Relaxed structures from a DFT study of the etch step (*N)SiF3 + HCl(g) + H2O(g) → *NH + H2O(g) + SiClF3(g) (HCl breaking the last Si-N back bond, with H2O as the proton's relay; once the site has reacted with 2 HF; the site also has a dative bond) on β-Si3N4(0001) with 6.0 NH2 and 6.0 NH per nm²

They can include metastable forms and reference structures, such as a clean host or a free molecule. Learned potentials proposed many of the starting structures, and made any amorphous part.

A slab (ClF3H48N68OSi45), relaxed in r2SCAN+rVV10 with the first 60 atoms held:
166
Lattice="13.1581 0 0 -6.5791 11.3953 0 0 0 25" pbc="T T F"
H 10.91 0.98 6
H 6.86 1.36 6
H 1.97 1.46 6
H 4.33 4.77 6
H 0.28 5.16 6
H 8.55 5.26 6
H -2.25 8.57 6
H 6.86 8.96 6
H 1.97 9.06 6
H 4.55 1.87 6.36
H -0.66 2.73 6.36
H 9.27 3 6.36
H -2.03 5.66 6.36
H 5.92 6.52 6.36
H 2.69 6.8 6.36
H 4.55 9.46 6.36
H -0.66 10.32 6.36
H -3.89 10.6 6.36
N 8.77 0 7.2
Si 10.49 0.21 7.2
Si 7.73 1.38 7.2
Si 1.52 2.21 7.2
N -0.2 2.39 7.2
N 4.61 2.43 7.2
N 8.75 2.78 7.2
N 2.19 3.8 7.2
Si 3.91 4.01 7.2
Si 1.15 5.18 7.2
Si 8.1 6.01 7.2
N -1.97 6.22 7.2
N 6.38 6.19 7.2
N 2.17 6.58 7.2
N 8.768 7.6 7.2
Si -2.67 7.81 7.2
Si 7.73 8.98 7.2
Si 1.52 9.8 7.2
N -0.2 9.99 7.2
N 4.61 10.02 7.2
N -4.41 10.38 7.2
N 4.39 0 8.65
N 10.98 1.02 8.65
N 1.97 1.37 8.65
N 6.78 1.41 8.65
Si 5.06 1.59 8.65
Si -1.15 2.42 8.65
Si 9.25 3.59 8.65
N -2.19 3.8 8.65
N 4.41 4.82 8.65
N 0.2 5.2 8.65
N 8.55 5.17 8.65
Si -1.52 5.39 8.65
Si 5.43 6.22 8.65
Si 2.67 7.38 8.65
N 4.39 7.6 8.65
N -2.17 8.62 8.65
N 1.97 8.97 8.65
N 6.78 9 8.65
Si 5.06 9.19 8.65
Si -1.15 10.02 8.65
Si -3.91 11.18 8.65
N 8.77 0.008 10.124
Si 10.49 0.201 10.105
Si 7.737 1.397 10.104
Si 1.506 2.208 10.099
N -0.218 2.399 10.097
N 4.63 2.414 10.099
N 8.76 2.798 10.098
Si 3.927 3.997 10.122
Si 1.167 5.184 10.092
Si 8.085 6.005 10.102
N -1.951 6.215 10.099
N 6.356 6.179 10.099
N 2.179 6.593 10.1
N -4.385 7.593 10.121
Si -2.664 7.799 10.104
Si 7.74 8.98 10.1
Si 1.51 9.816 10.098
N -0.212 9.988 10.092
N 4.619 10.012 10.096
N -4.388 10.373 10.097
N 2.202 3.798 10.171
N 1.996 1.334 11.478
Si -1.172 2.412 11.549
N 0.224 5.197 11.545
N 1.968 8.996 11.55
N 10.979 1.006 11.559
N 6.796 1.427 11.56
Si 5.075 1.569 11.555
Si 9.246 3.609 11.558
N 4.399 4.794 11.597
N 8.554 5.186 11.551
Si -1.504 5.388 11.561
Si 5.418 6.203 11.568
Si 2.667 7.427 11.552
N -2.156 8.593 11.555
N 6.806 9.03 11.555
Si 5.084 9.186 11.557
Si -1.141 9.988 11.559
Si -3.889 11.175 11.556
N -2.193 3.805 11.655
N 4.387 7.596 11.653
N -2.174 11.37 11.658
H 2.269 1.972 12.223
N 4.506 2.419 12.92
N 8.742 2.741 12.942
N 6.461 6.245 12.912
N 2.128 6.586 12.949
N -0.134 9.999 12.937
N 4.575 10.058 12.933
Si 10.478 0.225 13.029
Si 7.718 1.373 13.028
H 0.454 1.698 13.041
N -0.208 2.46 12.961
Si 1.178 5.176 12.962
Si 8.147 6.031 13.01
N -1.965 6.252 12.962
Si -2.64 7.827 13.038
Si 7.727 8.949 13.026
Si 1.557 9.816 13.026
N -4.401 10.366 13.006
Si 3.968 4.027 13.107
N -4.348 7.616 13.144
N 8.773 0.018 13.176
N 2.266 3.946 13.478
H -2.428 5.643 13.638
H 2.9 6.521 13.613
H 6.11 6.888 13.623
H 4.187 9.428 13.634
H -3.561 10.159 13.563
H -0.502 10.644 13.634
H 4.219 1.803 13.672
H 9.46 2.765 13.661
H -0.813 2.451 13.774
N 6.72 1.306 14.431
H -0.65 4.616 14.443
N 8.712 5.223 14.429
N -2.243 8.756 14.416
N 6.718 8.832 14.407
N 2.144 9.018 14.436
H -4.977 11.175 14.438
N 10.936 1.051 14.487
N 4.59 4.884 14.451
N 0.288 4.992 14.51
H 5.576 5.076 14.516
H 6.092 2.07 14.631
H 8.346 4.305 14.633
H 1.843 8.08 14.642
H -1.283 8.969 14.633
H 6.04 9.564 14.556
H 11.868 0.911 14.86
Si 1.654 3.639 15.073
H 0.23 5.833 15.075
H 10.273 0.916 15.239
H -2.823 8.682 15.247
H 7.169 0.979 15.275
H 8.709 5.806 15.257
H 7.227 8.653 15.27
H 2.189 9.584 15.271
O 1.351 0.065 15.372
F 2.739 2.409 15.414
H 4.16 4.759 15.356
H 1.844 0.888 15.561
F 0.434 2.749 15.643
H -4.829 10.553 16.126
F 2.18 4.629 16.224
Cl -4.36 9.385 16.99

A slab (ClF3H48N68OSi45), relaxed in r2SCAN+rVV10 with the first 60 atoms held:
166
Lattice="13.1581 0 0 -6.5791 11.3953 0 0 0 25" pbc="T T F"
H 10.91 0.98 6
H 6.86 1.36 6
H 1.97 1.46 6
H 4.33 4.77 6
H 0.28 5.16 6
H 8.55 5.26 6
H -2.25 8.57 6
H 6.86 8.96 6
H 1.97 9.06 6
H 4.55 1.87 6.36
H -0.66 2.73 6.36
H 9.27 3 6.36
H -2.03 5.66 6.36
H 5.92 6.52 6.36
H 2.69 6.8 6.36
H 4.55 9.46 6.36
H -0.66 10.32 6.36
H -3.89 10.6 6.36
N 8.77 0 7.2
Si 10.49 0.21 7.2
Si 7.73 1.38 7.2
Si 1.52 2.21 7.2
N -0.2 2.39 7.2
N 4.61 2.43 7.2
N 8.75 2.78 7.2
N 2.19 3.8 7.2
Si 3.91 4.01 7.2
Si 1.15 5.18 7.2
Si 8.1 6.01 7.2
N -1.97 6.22 7.2
N 6.38 6.19 7.2
N 2.17 6.58 7.2
N 8.768 7.6 7.2
Si -2.67 7.81 7.2
Si 7.73 8.98 7.2
Si 1.52 9.8 7.2
N -0.2 9.99 7.2
N 4.61 10.02 7.2
N -4.41 10.38 7.2
N 4.39 0 8.65
N 10.98 1.02 8.65
N 1.97 1.37 8.65
N 6.78 1.41 8.65
Si 5.06 1.59 8.65
Si -1.15 2.42 8.65
Si 9.25 3.59 8.65
N -2.19 3.8 8.65
N 4.41 4.82 8.65
N 0.2 5.2 8.65
N 8.55 5.17 8.65
Si -1.52 5.39 8.65
Si 5.43 6.22 8.65
Si 2.67 7.38 8.65
N 4.39 7.6 8.65
N -2.17 8.62 8.65
N 1.97 8.97 8.65
N 6.78 9 8.65
Si 5.06 9.19 8.65
Si -1.15 10.02 8.65
Si -3.91 11.18 8.65
N 8.77 0.014 10.126
Si 10.49 0.204 10.107
Si 7.735 1.403 10.106
Si 1.507 2.204 10.092
N -0.216 2.404 10.088
N 4.634 2.419 10.098
N 8.762 2.801 10.1
Si 3.927 3.998 10.121
Si 1.168 5.18 10.095
Si 8.084 6.001 10.105
N -1.946 6.216 10.1
N 6.354 6.176 10.103
N 2.175 6.594 10.108
N 8.771 7.589 10.123
Si -2.666 7.8 10.104
Si 7.738 8.977 10.102
Si 1.513 9.821 10.097
N -0.209 9.986 10.09
N 4.618 10.014 10.098
N -4.381 10.36 10.09
N 2.202 3.795 10.173
N 2.038 1.322 11.443
Si -1.167 2.4 11.549
Si -3.874 11.16 11.542
N 10.978 1.011 11.561
N 6.791 1.432 11.561
Si 5.072 1.57 11.553
Si 9.252 3.605 11.565
N 4.384 4.803 11.599
N 0.228 5.173 11.562
N 8.559 5.185 11.554
Si -1.508 5.388 11.562
Si 5.416 6.209 11.572
Si 2.672 7.44 11.552
N -2.158 8.595 11.553
N 1.97 9.004 11.55
N 6.805 9.043 11.561
Si 5.082 9.202 11.569
Si -1.134 9.984 11.559
N -2.179 3.802 11.655
N 4.389 7.606 11.66
N -2.162 11.366 11.656
H 2.333 1.929 12.2
N -0.181 2.264 12.946
N 4.47 2.42 12.911
N 8.742 2.744 12.945
H 0.688 2.78 12.881
N 6.461 6.252 12.915
N -0.135 9.989 12.94
N 4.569 10.081 12.941
Si 10.465 0.255 13.041
Si 7.715 1.379 13.03
Si 1.166 5.239 12.988
Si 8.15 6.033 13.013
N -1.962 6.258 12.958
N 2.127 6.625 12.969
Si -2.644 7.831 13.037
Si 7.732 8.964 13.031
Si 1.557 9.818 13.031
N -4.389 10.37 12.997
H 0.123 1.299 13.055
Si 3.939 4.03 13.101
N -4.351 7.622 13.146
N 8.764 0.018 13.179
N 2.219 3.961 13.488
H 9.494 2.682 13.634
H -2.409 5.649 13.646
H 2.895 6.562 13.637
H 6.118 6.908 13.618
H 4.2 9.448 13.65
H -3.551 10.165 13.558
H -0.502 10.639 13.633
H 4.225 1.805 13.678
H -0.625 4.414 14.337
N 10.867 1.175 14.435
N 6.7 1.314 14.424
N 4.562 4.899 14.435
N 8.723 5.226 14.425
N -2.241 8.753 14.418
N 6.727 8.863 14.417
N 0.223 4.957 14.488
H 5.547 5.108 14.462
N 2.141 9.033 14.452
H -4.881 11.226 14.501
H 11.783 1.579 14.576
H 6.096 2.099 14.621
H 8.413 4.282 14.6
H -1.281 8.968 14.632
H 6.076 9.619 14.574
H 1.822 8.108 14.688
H -0.029 5.763 15.05
Si 1.659 3.715 15.131
H 10.46 0.859 15.304
H 7.165 1.012 15.27
H 8.703 5.787 15.267
H -2.816 8.67 15.251
H 7.237 8.67 15.274
H 2.187 9.622 15.271
O 1.499 0.093 15.443
H 4.179 4.745 15.356
F 2.811 2.564 15.498
H 1.973 0.923 15.63
F 0.49 2.793 15.732
F 2.149 4.798 16.207
H -4.694 10.526 16.204
Cl -4.304 9.347 17.03

A slab (ClF3H48N68OSi45), relaxed in r2SCAN+rVV10 with the first 60 atoms held:
166
Lattice="13.1581 0 0 -6.5791 11.3953 0 0 0 25" pbc="T T F"
H 10.91 0.98 6
H 6.86 1.36 6
H 1.97 1.46 6
H 4.33 4.77 6
H 0.28 5.16 6
H 8.55 5.26 6
H -2.25 8.57 6
H 6.86 8.96 6
H 1.97 9.06 6
H 4.55 1.87 6.36
H -0.66 2.73 6.36
H 9.27 3 6.36
H -2.03 5.66 6.36
H 5.92 6.52 6.36
H 2.69 6.8 6.36
H 4.55 9.46 6.36
H -0.66 10.32 6.36
H -3.89 10.6 6.36
N 8.77 0 7.2
Si 10.49 0.21 7.2
Si 7.73 1.38 7.2
Si 1.52 2.21 7.2
N -0.2 2.39 7.2
N 4.61 2.43 7.2
N 8.75 2.78 7.2
N 2.19 3.8 7.2
Si 3.91 4.01 7.2
Si 1.15 5.18 7.2
Si 8.1 6.01 7.2
N -1.97 6.22 7.2
N 6.38 6.19 7.2
N 2.17 6.58 7.2
N 8.768 7.6 7.2
Si -2.67 7.81 7.2
Si 7.73 8.98 7.2
Si 1.52 9.8 7.2
N -0.2 9.99 7.2
N 4.61 10.02 7.2
N -4.41 10.38 7.2
N 4.39 0 8.65
N 10.98 1.02 8.65
N 1.97 1.37 8.65
N 6.78 1.41 8.65
Si 5.06 1.59 8.65
Si -1.15 2.42 8.65
Si 9.25 3.59 8.65
N -2.19 3.8 8.65
N 4.41 4.82 8.65
N 0.2 5.2 8.65
N 8.55 5.17 8.65
Si -1.52 5.39 8.65
Si 5.43 6.22 8.65
Si 2.67 7.38 8.65
N 4.39 7.6 8.65
N -2.17 8.62 8.65
N 1.97 8.97 8.65
N 6.78 9 8.65
Si 5.06 9.19 8.65
Si -1.15 10.02 8.65
Si -3.91 11.18 8.65
N 8.767 0.006 10.127
Si 10.486 0.203 10.1
Si 7.737 1.398 10.102
Si 1.501 2.211 10.096
N -0.222 2.404 10.091
N 4.632 2.422 10.094
N 8.757 2.8 10.098
Si 3.919 3.999 10.118
Si 1.154 5.187 10.122
Si 8.086 6.002 10.105
N -1.94 6.214 10.102
N 6.358 6.181 10.097
N 2.178 6.59 10.096
N -4.381 7.588 10.126
Si -2.66 7.796 10.106
Si 7.744 8.979 10.101
Si 1.508 9.812 10.097
N -0.214 9.981 10.096
N 4.617 10.016 10.091
N -4.379 10.365 10.091
N 2.197 3.803 10.184
N 2.007 1.329 11.448
N 10.973 1.011 11.547
Si 5.072 1.562 11.538
Si -1.175 2.413 11.546
Si 2.68 7.418 11.537
N 1.969 8.985 11.549
N 6.793 1.422 11.557
Si 9.243 3.607 11.561
N -2.194 3.806 11.649
N 4.406 4.805 11.598
N 0.233 5.206 11.606
N 8.527 5.179 11.562
Si -1.502 5.386 11.57
Si 5.42 6.227 11.556
N 4.395 7.615 11.643
N -2.162 8.592 11.563
N 6.809 9.033 11.554
Si 5.094 9.204 11.551
Si -1.143 9.983 11.566
Si -3.89 11.171 11.552
N -2.169 11.367 11.657
H 2.144 1.937 12.247
N -0.189 2.437 12.921
N 4.494 2.415 12.899
N 8.75 2.725 12.94
N -2.063 6.242 12.941
N 6.433 6.276 12.922
N 2.202 6.53 12.911
N -0.134 9.982 12.948
N 4.58 10.084 12.918
Si 10.476 0.247 13.023
Si 7.718 1.363 13.022
Si 8.124 6.04 13.017
Si -2.689 7.838 13.034
Si 7.721 9.005 13.041
Si 1.563 9.806 13.016
N -4.432 10.391 12.974
Si 3.983 4.024 13.081
Si 1.146 5.199 13.087
N 8.771 0.004 13.184
H 0.335 1.613 13.17
N -4.392 7.633 13.171
H 4.212 1.78 13.633
H 9.499 2.689 13.63
N 2.289 3.942 13.592
H -2.549 5.619 13.591
H 2.91 6.581 13.633
H 6.109 6.976 13.592
H -0.493 10.639 13.64
H -0.563 2.914 13.726
H 4.294 9.46 13.664
H -3.718 10.381 13.7
H 5.704 5.004 14.335
H -0.735 5.771 14.334
N 6.707 1.294 14.421
N 8.66 5.201 14.423
N -2.241 8.724 14.44
N 6.702 8.921 14.421
N 2.122 8.956 14.442
N 10.874 1.108 14.465
H 8.379 4.235 14.513
N 4.718 4.793 14.477
N 0.129 5.258 14.473
H 6.067 2.055 14.592
H 1.655 8.07 14.598
H -1.263 8.887 14.621
H 11.827 1.284 14.74
H 6.172 9.744 14.664
Si 2.031 3.278 15.121
H 4.228 6.247 15.214
H 10.322 0.841 15.268
H 7.181 1.035 15.275
H 4.626 4.235 15.322
H 0.567 5.556 15.335
H 8.482 5.702 15.286
H 3.832 7.807 15.297
H -2.735 8.459 15.28
H 7.093 8.489 15.25
H 2.01 9.531 15.27
F 3.24 2.288 15.449
F 0.765 2.39 15.429
O 4.085 7.036 15.831
F 2.113 4.331 16.302
H 5.339 7.056 16.441
Cl 6.615 6.851 17.044

A slab (ClF3H48N68OSi45), relaxed in r2SCAN+rVV10 with the first 60 atoms held:
166
Lattice="13.1581 0 0 -6.5791 11.3953 0 0 0 25" pbc="T T F"
H 10.91 0.98 6
H 6.86 1.36 6
H 1.97 1.46 6
H 4.33 4.77 6
H 0.28 5.16 6
H 8.55 5.26 6
H -2.25 8.57 6
H 6.86 8.96 6
H 1.97 9.06 6
H 4.55 1.87 6.36
H -0.66 2.73 6.36
H 9.27 3 6.36
H -2.03 5.66 6.36
H 5.92 6.52 6.36
H 2.69 6.8 6.36
H 4.55 9.46 6.36
H -0.66 10.32 6.36
H -3.89 10.6 6.36
N 8.77 0 7.2
Si 10.49 0.21 7.2
Si 7.73 1.38 7.2
Si 1.52 2.21 7.2
N -0.2 2.39 7.2
N 4.61 2.43 7.2
N 8.75 2.78 7.2
N 2.19 3.8 7.2
Si 3.91 4.01 7.2
Si 1.15 5.18 7.2
Si 8.1 6.01 7.2
N -1.97 6.22 7.2
N 6.38 6.19 7.2
N 2.17 6.58 7.2
N 8.768 7.6 7.2
Si -2.67 7.81 7.2
Si 7.73 8.98 7.2
Si 1.52 9.8 7.2
N -0.2 9.99 7.2
N 4.61 10.02 7.2
N -4.41 10.38 7.2
N 4.39 0 8.65
N 10.98 1.02 8.65
N 1.97 1.37 8.65
N 6.78 1.41 8.65
Si 5.06 1.59 8.65
Si -1.15 2.42 8.65
Si 9.25 3.59 8.65
N -2.19 3.8 8.65
N 4.41 4.82 8.65
N 0.2 5.2 8.65
N 8.55 5.17 8.65
Si -1.52 5.39 8.65
Si 5.43 6.22 8.65
Si 2.67 7.38 8.65
N 4.39 7.6 8.65
N -2.17 8.62 8.65
N 1.97 8.97 8.65
N 6.78 9 8.65
Si 5.06 9.19 8.65
Si -1.15 10.02 8.65
Si -3.91 11.18 8.65
N 8.777 0.01 10.13
Si 10.498 0.205 10.112
Si 7.736 1.395 10.104
Si 1.514 2.212 10.091
N -0.216 2.404 10.107
N 4.626 2.412 10.097
N 8.772 2.793 10.102
N 2.199 3.802 10.136
Si 3.923 3.995 10.11
Si 1.167 5.184 10.083
Si 8.086 6.002 10.103
N -1.963 6.212 10.095
N 6.358 6.176 10.1
N 2.174 6.595 10.102
N 8.771 7.59 10.119
Si -2.67 7.801 10.103
Si 7.738 8.978 10.1
Si 1.51 9.816 10.1
N -0.215 9.992 10.096
N 4.619 10.012 10.099
N -4.393 10.372 10.098
N 2.004 1.341 11.462
N 0.208 5.198 11.527
N 8.564 5.178 11.549
N 6.798 9.006 11.549
N 11 1.007 11.579
N 6.789 1.425 11.555
Si 5.065 1.572 11.561
Si -1.145 2.414 11.571
Si 9.256 3.6 11.563
N 4.391 4.796 11.572
Si -1.512 5.398 11.558
Si 5.414 6.191 11.566
Si 2.663 7.423 11.558
N -2.166 8.595 11.553
N 1.964 8.992 11.551
Si 5.082 9.175 11.557
Si -1.154 9.992 11.562
Si -3.909 11.172 11.568
N -2.173 3.799 11.694
N 4.383 7.588 11.658
N -2.188 11.372 11.672
H 2.235 1.975 12.224
H 0.381 1.447 12.94
N 4.531 2.431 12.937
N 8.742 2.728 12.94
Si 1.181 5.18 12.926
N 6.445 6.197 12.923
N -0.151 9.98 12.943
N 4.582 10.048 12.938
Si 10.458 0.201 13.03
Si 7.707 1.365 13.022
N -0.159 2.31 13.047
Si 8.136 6.015 13.008
N -1.973 6.261 12.96
N 2.11 6.597 12.966
Si -2.659 7.838 13.037
Si 7.715 8.942 13.024
Si 1.54 9.804 13.026
N -4.471 10.369 12.991
Si 3.909 4.021 13.059
N -4.363 7.602 13.143
N 8.755 0.006 13.152
N 2.207 3.878 13.264
H 4.132 1.804 13.629
H -2.457 5.653 13.623
H 2.892 6.491 13.618
H 6.103 6.856 13.624
H 4.196 9.415 13.638
H -0.52 10.616 13.647
H 9.426 2.803 13.685
H -3.713 10.322 13.675
H -0.879 2.111 13.755
H -0.777 4.659 14.301
N 6.726 1.297 14.432
N 0.224 4.78 14.404
N 4.406 4.927 14.431
N 8.713 5.207 14.428
N -2.266 8.746 14.434
N 6.699 8.752 14.399
N 2.136 9.024 14.442
N 10.922 0.992 14.502
F 2.099 1.713 14.554
H 6.054 2.028 14.609
Si 1.313 3.17 14.624
H 8.305 4.31 14.649
H 5.386 5.105 14.584
H 6.043 9.484 14.62
H 1.835 8.088 14.659
H -1.303 8.922 14.671
H -5.505 11.22 14.924
H 11.757 0.669 14.977
H 10.184 1.082 15.185
H 0.367 5.407 15.191
H 8.721 5.802 15.248
H 7.2 8.483 15.238
H 7.165 0.974 15.282
H 3.915 4.691 15.283
H -2.845 8.622 15.255
H 2.187 9.602 15.268
F 0.143 2.526 15.619
O -5.973 11.238 15.779
F 2.147 3.82 15.88
H 0.69 0.77 16.058
H -5.182 10.241 16.605
Cl -4.485 9.238 17.232

A slab (F3H45N68Si45), relaxed in r2SCAN+rVV10 with the first 60 atoms held:
161
Lattice="13.1581 0 0 -6.5791 11.3953 0 0 0 25" pbc="T T F"
H 10.91 0.98 6
H 6.86 1.36 6
H 1.97 1.46 6
H 4.33 4.77 6
H 0.28 5.16 6
H 8.55 5.26 6
H -2.25 8.57 6
H 6.86 8.96 6
H 1.97 9.06 6
H 4.55 1.87 6.36
H -0.66 2.73 6.36
H 9.27 3 6.36
H -2.03 5.66 6.36
H 5.92 6.52 6.36
H 2.69 6.8 6.36
H 4.55 9.46 6.36
H -0.66 10.32 6.36
H -3.89 10.6 6.36
N 8.77 0 7.2
Si 10.49 0.21 7.2
Si 7.73 1.38 7.2
Si 1.52 2.21 7.2
N -0.2 2.39 7.2
N 4.61 2.43 7.2
N 8.75 2.78 7.2
N 2.19 3.8 7.2
Si 3.91 4.01 7.2
Si 1.15 5.18 7.2
Si 8.1 6.01 7.2
N -1.97 6.22 7.2
N 6.38 6.19 7.2
N 2.17 6.58 7.2
N 8.768 7.6 7.2
Si -2.67 7.81 7.2
Si 7.73 8.98 7.2
Si 1.52 9.8 7.2
N -0.2 9.99 7.2
N 4.61 10.02 7.2
N -4.41 10.38 7.2
N 4.39 0 8.65
N 10.98 1.02 8.65
N 1.97 1.37 8.65
N 6.78 1.41 8.65
Si 5.06 1.59 8.65
Si -1.15 2.42 8.65
Si 9.25 3.59 8.65
N -2.19 3.8 8.65
N 4.41 4.82 8.65
N 0.2 5.2 8.65
N 8.55 5.17 8.65
Si -1.52 5.39 8.65
Si 5.43 6.22 8.65
Si 2.67 7.38 8.65
N 4.39 7.6 8.65
N -2.17 8.62 8.65
N 1.97 8.97 8.65
N 6.78 9 8.65
Si 5.06 9.19 8.65
Si -1.15 10.02 8.65
Si -3.91 11.18 8.65
N 8.769 0.005 10.124
Si 10.488 0.198 10.102
Si 7.737 1.395 10.103
Si 1.509 2.213 10.095
N -0.217 2.399 10.094
N 4.635 2.417 10.098
N 8.76 2.798 10.098
Si 3.928 3.997 10.12
Si 1.165 5.185 10.093
Si 8.085 6.006 10.102
N -1.95 6.214 10.1
N 6.357 6.182 10.098
N 2.176 6.595 10.102
N -4.383 7.593 10.128
Si -2.662 7.799 10.106
Si 7.739 8.981 10.104
Si 1.508 9.812 10.099
N -0.214 9.986 10.094
N 4.619 10.01 10.098
N -4.39 10.373 10.095
N 2.203 3.804 10.165
N 2.017 1.347 11.462
Si -1.17 2.406 11.544
N 0.224 5.19 11.549
N 10.974 1.005 11.554
N 6.797 1.423 11.558
Si 5.075 1.57 11.553
Si 9.247 3.607 11.558
N 4.406 4.796 11.593
N 8.551 5.185 11.554
Si -1.502 5.387 11.562
Si 5.417 6.208 11.565
Si 2.661 7.419 11.559
N -2.156 8.594 11.558
N 1.962 8.991 11.555
N 6.805 9.018 11.562
Si 5.086 9.185 11.561
Si -1.146 9.993 11.561
Si -3.893 11.179 11.554
N -2.191 3.802 11.661
N 4.381 7.597 11.659
N -2.173 11.374 11.656
H 2.245 1.976 12.228
N -0.197 2.434 12.944
N 4.529 2.42 12.926
N 8.746 2.734 12.941
N 6.458 6.257 12.911
N -0.143 9.997 12.944
N 4.583 10.06 12.94
Si 10.476 0.224 13.022
Si 7.717 1.369 13.024
H 0.447 1.659 13.045
Si 1.178 5.147 12.971
Si 8.143 6.036 13.009
N -1.979 6.255 12.956
N 2.123 6.568 12.955
Si -2.651 7.835 13.036
Si 7.737 8.982 13.033
Si 1.55 9.813 13.026
N -4.43 10.376 12.965
Si 3.981 4.025 13.1
N 8.772 0.012 13.177
N -4.357 7.621 13.179
N 2.282 3.925 13.466
H 9.481 2.731 13.643
H -2.431 5.642 13.635
H 2.901 6.496 13.612
H 6.1 6.899 13.617
H 4.195 9.43 13.641
H -0.502 10.655 13.634
H 4.187 1.807 13.659
H -3.726 10.395 13.7
H -0.779 2.488 13.767
N 6.723 1.297 14.431
H -0.654 4.548 14.422
N 4.591 4.905 14.443
N 8.693 5.196 14.421
N -2.218 8.732 14.442
N 6.738 8.874 14.439
N 2.137 9.009 14.436
N 10.906 1.071 14.481
N 0.281 4.927 14.506
H 5.581 5.085 14.496
H 6.063 2.039 14.611
H 8.342 4.26 14.565
H 1.847 8.062 14.622
H -1.241 8.909 14.618
H 6.098 9.637 14.605
H 11.847 1.003 14.844
Si 1.728 3.566 15.071
H 0.215 5.756 15.086
H 10.256 0.889 15.233
H 7.188 1.008 15.279
H 4.196 4.699 15.35
H 8.635 5.74 15.271
H -2.706 8.464 15.285
H 7.245 8.646 15.283
H 2.153 9.567 15.277
F 2.897 2.467 15.422
F 0.535 2.611 15.581
F 2.139 4.607 16.234
